Relaxed structures: PbTi0.25Ge0.75O3/NaSbO3 on LaAl0.5Ga0.5O3(001)

Each layer is strained to the substrate's lattice, and an alloy is one ordered cell. In a superlattice, the layers' middles were held while the interfaces relaxed.

Bulk PbTi0.25Ge0.75O3, strained in its (001) plane, started from a⁻a⁻c⁻ tilts (PbTi0.25Ge0.75O3), relaxed in r2SCAN:
{"group": "P-1", "cell": {"a": 5.436, "b": 5.436, "c": 7.764, "alpha": 90.0, "beta": 90.0, "gamma": 90.0}, "sites": [["Ge", "1b", 0, 0, 0.5], ["Ge", "1e", 0.5, 0.5, 0], ["Ge", "1h", 0.5, 0.5, 0.5], ["O", "2i", 0, 0.9999, 0.7435], ["O", "2i", 0.2497, 0.2509, 0.5001], ["O", "2i", 0.2509, 0.7503, 0.4999], ["O", "2i", 0.2545, 0.7452, 0.0001], ["O", "2i", 0.2548, 0.2545, 0.9999], ["O", "2i", 0.5, 0.4998, 0.2534], ["Pb", "2i", 0, 0.5, 0.254], ["Pb", "2i", 0.5, 0, 0.746], ["Ti", "1a", 0, 0, 0]]}

A superlattice of the two layers (10 Ge, 11 Na, 72 O, 13 Pb, 11 Sb and 3 Ti atoms), relaxed in r2SCAN:
120
Lattice="5.436 0 0 0 5.436 0 0 0 46.3441" pbc="T T T"
Ge 2.689 2.704 0.095
Sb 0.001 5.423 0.061
O 3.88 1.221 0.193
O 4.206 3.881 0.195
Na 5.418 2.571 1.862
O 2.32 2.805 1.9
Na 2.734 5.263 1.861
O 0.419 0.103 1.951
O 3.809 1.085 3.509
O 4.345 3.812 3.506
Sb 2.722 2.709 3.823
Sb 5.425 5.429 3.865
O 1.102 1.596 4.174
O 1.609 4.312 4.167
Na 2.674 0.199 5.747
O 3.186 2.591 5.755
Na 0.037 2.911 5.751
O 4.954 5.304 5.77
O 1.108 1.601 7.332
O 1.61 4.319 7.332
Sb 0 0 7.676
Sb 2.718 2.718 7.676
O 3.826 1.117 8.019
O 4.328 3.835 8.019
O 0.475 0.124 9.595
Na 5.398 2.516 9.595
O 2.243 2.842 9.595
Na 2.756 5.234 9.595
O 3.826 1.117 11.17
O 4.328 3.835 11.17
Sb 0 0 11.514
Sb 2.718 2.718 11.514
O 1.108 1.601 11.857
O 1.61 4.319 11.857
Na 2.68 0.202 13.432
O 3.193 2.594 13.432
Na 0.038 2.92 13.432
O 4.961 5.312 13.432
O 1.105 1.604 14.996
O 1.611 4.324 15.025
Sb 5.429 0.005 15.34
Sb 2.719 2.715 15.344
O 3.818 1.111 15.679
O 4.328 3.835 15.693
O 0.437 0.158 17.254
Na 5.41 2.543 17.272
O 2.269 2.796 17.259
Na 2.735 5.238 17.254
O 3.8 1.097 18.911
O 4.317 3.837 18.877
Sb 0 0.001 19.165
Sb 2.703 2.711 19.185
O 1.626 4.351 19.343
O 1.063 1.647 19.497
O 3.012 2.756 21.136
O 5.256 5.351 21.124
Pb 2.714 0.014 21.325
Na 5.427 2.759 21.365
O 1.386 1.403 22.998
O 1.401 4.054 23.014
Ti 5.424 0.009 23.085
Ge 2.733 2.726 23.091
O 4.061 1.385 23.159
O 4.053 4.066 23.189
Pb 0.014 2.726 25.036
O 2.646 2.708 25.049
O 0.06 0.008 25.073
Pb 2.729 0.001 25.076
O 4.076 1.361 26.931
O 4.076 4.077 26.921
Ge 0.009 0.003 26.953
O 1.363 1.361 26.995
Ge 2.715 2.718 26.954
O 1.363 4.076 26.984
O 5.418 5.433 28.837
Pb 2.719 0.001 28.858
O 2.744 2.722 28.861
Pb 5.433 2.72 28.852
Ti 0 0 30.814
O 1.384 1.384 30.814
O 4.052 1.385 30.815
Ge 2.718 2.718 30.814
O 1.384 4.052 30.814
O 4.052 4.052 30.815
O 0 0 32.806
Pb 2.718 0 32.787
Pb 0 2.718 32.787
O 2.717 2.718 32.782
Ge 0 0 34.697
O 1.359 1.362 34.697
O 4.074 1.359 34.696
Ge 2.718 2.718 34.697
O 1.362 4.077 34.697
O 4.077 4.074 34.696
O 0 0 36.587
Pb 2.718 0 36.607
Pb 0 2.718 36.607
O 2.719 2.718 36.611
Ti 0.007 0.003 38.571
O 1.384 1.389 38.56
O 4.051 1.39 38.595
Ge 2.715 2.721 38.576
O 1.386 4.057 38.558
O 4.051 4.054 38.594
Pb 0.002 2.714 40.54
Pb 2.721 5.427 40.54
O 0.049 0.012 40.554
O 2.659 2.738 40.557
Ge 5.425 0.008 42.433
O 4.097 1.381 42.38
O 4.066 4.111 42.381
O 1.355 1.367 42.515
Ge 2.73 2.726 42.475
O 1.349 4.095 42.515
Pb 0.001 2.731 44.348
Pb 2.699 0.019 44.351
O 5.304 0.016 44.38
O 2.854 2.727 44.379
O 1.242 1.519 46.152
O 1.525 4.183 46.157
